Relaxed structures: Hf3As2S3

One point defect at a time was put into Hf3As2S3: S vacancy; As vacancy. The perfect cell has 24 atoms. Its lattice was held, and the atoms relaxed.

Hf3As2S3 (P-62m), relaxed in PBE (VASP):
{"group": "P-62m", "cell": {"a": 7.173, "c": 3.695}, "sites": [["As", "2c", "1/3", "2/3", 0], ["Hf", "3g", 0, 0.6038, 0.5], ["S", "3g", 0, 0.2527, 0.5]]}

A neutral S vacancy in Hf3As2S3 (P-62m), 24-atom cell, relaxed in PBE (VASP):
23
Lattice="7.1726 0 3.6947 -3.5863 6.2116 3.6947 -3.5863 -6.2116 3.6947" pbc="T T T"
Hf -1.405 -2.433 1.844
S 0.936 -1.449 1.834
Hf 2.994 -0.066 1.843
S -1.723 0.086 1.834
Hf -1.554 2.56 1.843
As 3.432 2.025 3.601
As 0.038 3.984 3.601
As 3.604 -2.075 3.728
As -3.599 2.083 3.728
As -0.105 -4.16 3.763
As -3.551 -2.171 3.763
Hf 2.168 -3.763 5.548
Hf -1.391 -2.41 5.529
Hf -4.343 -0.004 5.548
Hf 2.879 0.017 5.547
Hf -1.424 2.502 5.547
S 0.934 -1.56 5.559
S -1.818 0.029 5.559
S 0.88 1.524 5.581
Hf 2.138 3.703 5.558
S 0.841 -1.537 9.162
S -1.752 -0.04 9.162
S 0.916 1.586 9.313

A neutral As vacancy in Hf3As2S3 (P-62m), 24-atom cell, relaxed in PBE (VASP):
{"group": "R3", "cell": {"a": 12.423, "c": 11.084}, "sites": [["As", "3a", 0, 0, 0.6644], ["As", "3a", 0, 0, 0.9967], ["As", "9b", 0.0154, 0.3406, 0.9993], ["Hf", "9b", 0.1929, 0.4525, 0.1874], ["Hf", "9b", 0.1937, 0.4607, 0.812], ["Hf", "9b", 0.1987, 0.4629, 0.4973], ["S", "9b", 0.0749, 0.8418, 0.1927], ["S", "9b", 0.0818, 0.8347, 0.8221], ["S", "9b", 0.0818, 0.8438, 0.4911]]}
